Relaxed structures: Al3Tl on amorphous HfSiO4

The learned potential PET-MAD made the oxide and the electrode by melting and quenching. DFT then relaxed the atoms toward forces of 0.1 eV/Å.

A periodic stack of oxide and electrode (Al47Hf19O76Si19Tl15), relaxed in r2SCAN:
176
Lattice="10.5 0 0 0 10.5 0 0 0 26.9112" pbc="T T T"
O 4.921 3.789 0.011
Si 3.334 4.133 0.129
O 2.837 8.366 0.14
O 6.898 5.362 0.238
Si 6.021 6.744 0.222
Si 2.492 9.96 0.211
Si 6.525 3.781 0.281
O 2.83 5.686 0.292
O 6.955 7.966 0.64
O 6.376 0.291 0.88
O 10.19 5.946 0.865
Si 9.98 10.303 0.854
O 3.652 0.26 0.977
Si 3.225 7.066 1.098
O 1.134 10.305 1.147
O 4.816 6.798 1.321
O 2.906 3.378 1.498
O 9.274 9.026 1.503
O 7.12 3.172 1.652
Si 5.007 0.364 1.843
O 9.594 1.036 1.838
Hf 7.385 9.155 2.117
O 10.466 3.182 2.37
O 2.467 7.348 2.472
O 5.255 9.445 2.644
Hf 10.408 5.129 2.656
O 4.858 1.523 2.907
Hf 8.476 2.528 2.899
Hf 0.794 1.218 3.105
Si 2.88 3.728 3.065
O 1.867 4.956 3.305
O 7.628 0.444 3.372
O 7.153 8.001 3.744
O 2.354 2.327 3.758
O 8.789 4.419 3.769
O 4.25 3.949 3.897
O 0.113 6.511 4.182
O 1.068 10.173 4.184
O 4.545 6.784 4.276
O 9.934 1.758 4.534
Hf 2.354 6.889 4.456
Hf 5.03 8.717 4.546
O 7.298 2.523 4.719
Si 7.146 0.87 4.867
Hf 4.236 1.901 4.859
O 3.151 8.731 5.032
O 5.646 0.35 5.171
Si 7.37 7.453 5.287
O 7.038 5.856 5.392
Hf 4.773 5.196 5.58
Si 10.187 6.949 5.697
O 8.859 7.856 5.733
Hf 8.244 4.222 5.807
O 2.896 5.567 5.823
O 3.037 0.821 5.921
O 8.201 0.412 5.996
O 1.009 7.798 6.037
Hf 1.74 9.875 6.044
Si 9.594 1.265 6.087
O 6.223 8.258 6.069
O 4.832 3.174 6.263
O 9.792 5.606 6.575
O 0.212 0.407 6.802
O 9.28 2.693 6.853
Al 6.031 3.502 7.647
Al 9.793 5.574 8.51
Al 5.146 5.952 8.544
Tl 2.952 7.972 8.589
Al 8.747 2.933 8.677
Tl 1.98 3.924 8.683
Tl 3.636 0.659 9.103
Tl 6.359 9.115 9.094
Al 6.6 1.502 9.34
Al 7.438 5.132 9.541
Tl 9.131 8.517 9.958
Al 5.119 3.667 10.22
Tl 9.94 0.964 10.287
Al 0.802 6.511 10.409
Al 3.377 5.775 10.694
Al 10.225 3.932 10.806
Al 6.054 6.812 11.054
Al 4.266 8.864 11.099
Tl 1.453 9.353 11.16
Tl 2.369 2.334 11.406
Al 7.56 3.116 11.51
Al 8.835 6.228 11.647
Al 5.452 0.954 11.696
Al 8.148 0.389 12.549
Al 10.318 2.324 13.067
Al 6.128 9.101 13.096
Tl 4.854 3.521 13.226
Al 4.193 6.328 13.173
Al 6.915 6.327 13.584
Al 8.889 8.427 13.601
Tl 1.282 6.028 13.659
Al 3.425 9.17 13.7
Al 9.141 4.639 13.813
Al 2.007 1.102 14.277
Al 7.546 2.413 14.265
Al 4.889 0.901 14.497
Al 0.876 8.887 14.563
Al 9.754 0.52 14.968
Al 5.081 7.658 15.271
Al 7.18 10.242 15.426
Al 0.486 3.057 15.603
Al 4.574 4.923 15.772
Al 7.735 7.386 15.938
Al 7.391 4.568 16.23
Al 9.994 5.88 16.214
Al 3.356 2.3 16.519
Al 3.521 9.447 16.727
Al 2.061 4.887 16.878
Al 1.281 0.45 16.972
Al 7.84 1.963 17.038
Al 1.348 7.784 17.049
Al 5.448 0.77 17.382
Al 3.862 6.855 17.678
Al 6.098 8.607 17.692
Tl 9.309 8.927 17.805
Al 9.603 3.92 17.939
Tl 5.395 3.592 18.377
Al 9.86 1.291 18.579
Al 1.656 2.809 18.558
O 8.945 4.484 19.647
Tl 2.035 9.331 19.58
Tl 1.929 5.93 19.713
Tl 5.009 8.031 20.285
O 9.825 1.473 20.42
O 8.884 7.172 20.42
O 1.829 2.559 20.454
Si 8.287 5.638 20.582
Hf 10.439 3.548 20.856
O 6.733 5.489 20.864
O 7.537 0.639 21.473
O 3.723 4.027 21.547
Si 9.031 1.145 21.813
O 5.907 2.663 21.939
Si 2.612 2.946 21.856
Si 9.63 7.115 21.908
O 9.296 5.436 21.965
O 0.685 7.366 22.146
Hf 5.528 4.6 22.206
Si 6.343 1.211 22.422
O 9.06 2.731 22.369
O 1.281 3.753 22.533
O 5.164 0.139 22.585
O 9.744 0.188 22.866
O 8.79 8.015 22.932
O 2.941 1.809 22.963
O 1.757 9.736 23.338
O 4.394 5.842 23.407
O 6.319 7.619 23.464
O 6.906 4.533 23.692
Hf 3.6 0.069 23.812
Hf 1.732 7.734 23.79
O 7.147 1.511 23.882
O 3.759 8.303 24.036
Hf 8.222 3.332 24.246
Si 4.938 7.146 24.157
Si 7.721 8.047 24.16
Hf 0.266 0.064 24.559
Hf 1.053 3.806 24.554
O 0.121 2.07 24.668
O 1.228 5.936 24.701
O 7.481 9.475 24.868
O 9.677 4.522 25.101
O 0.348 8.318 25.113
O 4.9 0.448 25.3
O 8.297 7.003 25.251
O 2.178 0.067 25.661
Hf 6.733 0.58 25.701
O 5.261 6.917 25.721
O 2.546 3.526 25.783
Hf 10.065 6.454 25.871
O 7.228 2.794 26.051
O 9.577 0.099 26.253

A periodic stack of oxide and electrode (Al47Hf19O76Si19Tl15), relaxed in r2SCAN:
176
Lattice="10.5 0 0 0 10.5 0 0 0 26.9274" pbc="T T T"
Si 5.116 5.794 -0.002
Si 2.555 7.402 0.029
O 9.666 8.534 0.123
O 9.993 0.964 0.214
O 7.087 1.4 0.353
Hf 6.722 3.435 0.356
O 4.709 0.269 0.537
O 6.033 6.989 0.455
O 6.872 9.371 0.76
O 2.498 8.814 0.909
Hf 2.849 0.41 1.125
O 4.915 4.634 1.127
Si 6.21 0.294 1.161
O 9.727 6.33 1.346
O 2.891 6.468 1.456
Si 6.38 8.058 1.595
O 1.002 4.202 1.704
Si 9.953 1.077 1.835
Hf 2.934 4.081 1.829
O 7.478 4.384 2.055
O 3.115 2.102 2.203
O 1.005 0.708 2.301
O 9.08 10.31 2.322
O 9.501 2.508 2.415
O 5.054 8.444 2.433
Hf 9.387 8.388 2.439
Hf 9.777 4.525 2.49
O 7.616 7.611 2.487
O 6.152 0.518 2.756
Hf 3.009 7.902 2.865
O 3.254 9.985 3.085
O 1.012 8.21 3.237
Si 6.725 4.62 3.514
O 5.811 5.964 3.569
O 3.085 4.54 3.779
O 5.845 3.308 3.894
Hf 2.051 0.975 4.106
O 10.486 5.486 4.066
Hf 5.187 10.008 4.121
O 9.369 8.588 4.428
O 7.961 4.756 4.558
O 3.849 7.352 4.588
Si 5.442 6.979 4.823
Si 0.431 8.659 4.759
O 3.918 1.059 4.883
O 1.571 2.701 4.875
O 6.139 8.44 4.891
O 1.099 10.072 5.139
Si 2.516 3.982 5.178
Hf 5.361 2.377 5.54
Si 0.381 5.89 5.573
O 6.232 0.536 5.691
O 0.819 7.448 5.751
O 1.69 5.067 6.036
O 5.973 6.163 6.126
O 3.74 3.535 6.219
Hf 7.584 5.138 6.545
O 9.676 5.574 6.64
O 6.672 3.367 6.723
Al 6.335 10.117 7.261
Tl 3.44 9.088 7.551
Al 3.567 3.451 8.128
Al 10.052 5.565 8.536
Al 6.376 3.2 8.588
Tl 8.692 8.497 8.754
Al 1.092 7.885 8.878
Al 1.165 2.735 8.956
Al 4.605 1.129 9.223
Al 8.965 3.126 9.242
Al 10.07 0.609 9.373
Al 7.385 0.79 9.441
Al 7.561 5.579 9.447
Al 2.042 5.25 9.645
Tl 5.734 8.146 9.557
Al 4.838 5.206 9.717
Al 2.146 0.093 9.837
Al 3.144 7.648 10.62
Al 3.103 2.868 11.135
Al 0.173 8.752 11.264
Al 5.895 2.152 11.43
Al 0.204 3.293 11.543
Al 7.832 4.178 11.726
Al 8.483 1.45 11.916
Tl 7.563 7.778 11.967
Tl 10.202 6.045 12.086
Al 0.566 0.69 12.353
Al 5.172 4.588 12.557
Al 2.459 5.251 12.711
Tl 3.306 10.253 12.805
Tl 4.622 7.435 13.382
Tl 6.316 10.348 13.355
Al 9.17 9.609 13.465
Al 4.26 2.308 13.687
Al 1.558 2.69 13.801
Al 7.238 5.74 13.978
Tl 1.332 8.183 13.973
Tl 8.816 3.288 14.343
Al 0.444 5.198 14.937
Al 10.374 0.975 15.096
Al 3.062 4.36 15.207
Al 9.015 7.349 15.226
Al 5.818 3.838 15.327
Al 8.196 9.982 15.932
Al 5.353 1.172 16.031
Al 7.828 2.095 16.694
Tl 2.917 8.998 16.681
Al 6.886 5.961 16.91
Tl 5.845 8.636 16.914
Tl 2.627 1.689 17.057
Al 9.181 4.64 17.132
Al 0.689 7.011 17.126
Al 0.292 9.791 17.217
Tl 3.926 6.013 17.426
Al 1.417 4.426 17.47
Al 10.367 2.118 17.779
Al 8.733 7.928 17.901
Al 5.826 3.572 17.954
Al 6.133 0.669 18.507
Al 8.671 0.072 18.605
Al 8.315 2.887 19.319
Si 4.47 2.479 19.678
Tl 9.919 5.729 19.741
O 5.183 0.97 20.06
O 2.918 2.395 20.132
O 5.401 3.663 20.363
O 3.832 9.166 20.717
O 8.006 2.821 21.108
O 2.28 6.949 21.389
O 4.934 6.892 21.575
Si 3.603 7.854 21.562
Hf 4.617 0.089 21.948
O 0.399 1.997 22.036
Hf 2.288 2.475 22.023
O 1.941 4.416 22.066
O 4.491 2.126 22.249
Hf 6.182 3.283 22.217
O 6.258 9.586 22.443
O 8.829 10.293 22.381
Hf 9.054 1.738 22.521
Si 1.736 5.91 22.543
O 2.581 0.396 22.577
O 7.079 5.438 22.649
Si 5.607 6.115 22.818
O 0.217 6.274 22.927
O 4.804 4.694 23.041
Si 7.706 9.39 23.136
O 7.016 1.704 23.204
O 3.444 8.456 23.153
O 8.172 7.853 23.259
Hf 8.923 6.053 23.612
O 9.106 3.915 23.79
O 2.681 6.139 23.892
O 2.643 2.751 24.239
O 5.265 6.999 24.154
O 4.539 0.204 24.312
Si 3.673 7.315 24.432
Hf 2.487 10.173 24.385
O 9.252 1.574 24.668
O 0.558 9.834 24.722
O 7.634 9.973 24.733
Hf 4.413 3.757 24.802
Hf 6.102 1.149 24.905
Si 9.434 3.121 25.171
O 9.218 6.319 25.548
O 2.985 8.4 25.484
Si 1.942 2.673 25.723
O 0.457 3.26 25.69
Hf 9.473 10.202 25.746
O 5.919 4.903 25.824
O 2.194 1.066 26.134
O 5.267 2.513 26.135
O 3.788 6.413 26.152
O 8.41 3.567 26.335
O 1.125 6.845 26.456
O 2.903 3.611 26.603
Si 10.041 6.942 26.78

A periodic stack of oxide and electrode (Al47Hf19O76Si19Tl15), relaxed in r2SCAN:
176
Lattice="10.5 0 0 0 10.5 0 0 0 27.4968" pbc="T T T"
O 9.263 3.587 0.038
Hf 1.681 9.167 0.112
O 3.765 9.901 0.143
O 1.828 3.071 0.383
Si 8.818 8.847 0.377
O 8.465 10.438 0.618
Hf 7.487 4.155 0.683
O 5.575 7.736 0.752
O 1.177 0.323 0.951
O 4.231 1.777 1.078
Hf 0.132 4.378 1.125
O 2.659 7.851 1.455
O 7.105 2.202 1.62
O 8.626 7.963 1.706
Si 7.561 0.625 1.754
Hf 2.115 1.747 1.878
Hf 4.708 9.045 1.913
O 5.682 4.441 1.992
O 8.813 5.069 2.017
O 6.157 10.401 2.121
O 0.379 2.809 2.495
O 0.642 6.298 2.502
Hf 5.218 2.569 2.74
O 3.228 10.338 2.666
Si 1.974 7.203 2.788
O 8.533 0.52 3.097
O 3.266 3.079 3.157
Hf 9.091 6.711 3.178
Hf 5.268 5.75 3.605
O 3.14 6.428 3.643
O 1.49 8.568 3.646
O 5.092 8.119 3.659
O 7.13 6.453 3.764
Si 2.296 9.99 3.943
O 1.535 0.955 4.012
Hf 10.076 2.092 4.26
O 8.668 8.506 4.31
O 4.74 1.471 4.401
O 5.864 3.899 4.44
O 8.358 2.984 4.491
Si 8.509 10.11 4.487
O 9.711 5.783 5.063
O 6.998 10.084 5.128
Hf 2.887 2.607 5.162
Hf 6.705 7.963 5.238
O 9.647 0.397 5.281
O 3.169 9.697 5.254
O 0.825 3.141 5.388
Si 7.096 3.383 5.441
O 5.183 6.441 5.517
Hf 3.592 7.713 5.575
O 2.987 4.375 5.883
Hf 5.341 0.576 6.087
O 1.841 6.935 6.21
O 6.578 2.112 6.27
Hf 1.145 5.041 6.335
O 7.616 4.582 6.385
Si 8.716 5.774 6.394
O 5.245 8.877 6.515
O 7.883 7.14 6.574
O 3.642 1.595 6.768
O 9.852 5.495 7.526
Al 2.091 7.542 8.039
Al 4.673 8.428 8.284
Tl 9.449 1.001 8.396
Al 3.467 1.695 8.607
Tl 1.175 3.23 9.034
Tl 4.422 5.615 8.955
Tl 6.26 0.409 9.102
Al 0.265 5.954 9.069
Al 10.405 8.887 9.09
Al 7.27 8.12 9.438
Al 2.618 9.873 9.468
Al 5.29 3.092 9.901
Tl 7.277 5.272 10.156
Al 7.927 2.432 10.43
Al 0.585 0.975 10.932
Al 9.363 7.173 10.892
Al 9.9 4.251 11.045
Tl 2.388 5.875 11.235
Tl 4.813 8.28 11.257
Al 2.936 2.866 11.367
Al 1.307 8.636 11.423
Tl 8.108 9.97 11.511
Al 5.373 1.386 12.05
Al 2.956 0.136 12.177
Al 9.139 2.148 12.897
Tl 5.944 5.424 12.923
Al 10.419 7.214 13.308
Al 10.385 10.174 13.492
Al 1.384 2.052 13.566
Al 2.906 4.35 13.719
Al 10.355 4.461 13.748
Al 2.389 8.592 14.004
Al 6.96 1.045 14.265
Tl 6.303 8.656 14.259
Al 5.117 3.055 14.603
Al 4.163 0.412 14.651
Al 7.772 3.741 14.815
Al 8.239 6.53 14.763
Al 4.176 6.664 14.936
Al 1.523 6.095 15.289
Al 1.49 0.282 15.692
Al 10.313 8.395 15.672
Al 10.092 2.514 15.831
Al 8.626 0.026 16.125
Al 2.802 2.754 16.099
Al 6.262 5.561 16.698
Al 2.708 8.438 16.803
Al 5.799 0.468 17.03
Al 8.779 4.625 17.366
Al 5.422 8.194 17.395
Al 0.97 4.186 17.517
Al 3.387 5.7 17.513
Al 8.301 7.439 17.455
Al 5.257 3.187 17.567
Al 0.627 6.831 17.818
Tl 3.094 0.54 18.295
Tl 7.957 2.074 18.327
Tl 0.008 9.839 18.513
Al 7.451 9.651 18.692
Al 2.977 3.336 18.88
Tl 5.792 6.001 19.583
Tl 2.996 8.004 19.674
O 0.307 4.927 20.55
O 2.781 3.763 20.719
O 7.317 9.556 20.666
O 8.624 6.69 20.933
O 8.384 4.029 21.041
Si 9.372 5.295 21.241
Hf 4.367 2.464 21.387
O 5.294 0.715 21.5
Si 1.548 4.494 21.51
Si 6.839 0.262 21.705
O 5.936 3.476 21.74
O 7.789 1.576 21.764
Si 7.499 3.148 22.055
Hf 7.591 7.944 22.108
O 2.133 5.798 22.246
O 1.088 3.383 22.597
O 9.771 5.33 22.801
O 5.978 7.221 22.97
O 2.088 8.334 22.979
O 7.157 9.871 23.076
O 3.585 3.045 23.431
Si 2.125 6.81 23.498
O 1.844 1.121 23.591
O 7.828 3.553 23.591
O 8.91 7.68 23.561
Si 1.96 2.709 23.771
Si 9.692 6.338 24.045
Hf 2.621 9.875 24.059
O 5.941 1.647 24.233
O 3.598 6.552 24.213
Si 5.221 6.617 24.266
O 4.533 9.692 24.343
O 5.89 5.085 24.42
O 0.776 6.561 24.433
Si 7.439 4.484 24.855
Hf 6.207 10.392 24.879
Hf 4.857 3.114 25.131
O 8.644 5.554 25.076
O 1.542 3.336 25.197
O 5.682 7.416 25.6
O 1.888 9.351 25.699
O 3.821 1.607 25.991
O 6.836 3.568 26.084
O 3.689 4.303 26.273
Si 2.122 4.047 26.569
O 7.692 8.424 26.74
O 5.983 0.468 26.812
Si 6.506 7.318 27.011
O 1.188 5.256 27.12
Si 4.461 0.81 27.244
O 7.099 5.875 27.313
O 10.31 8.601 27.369
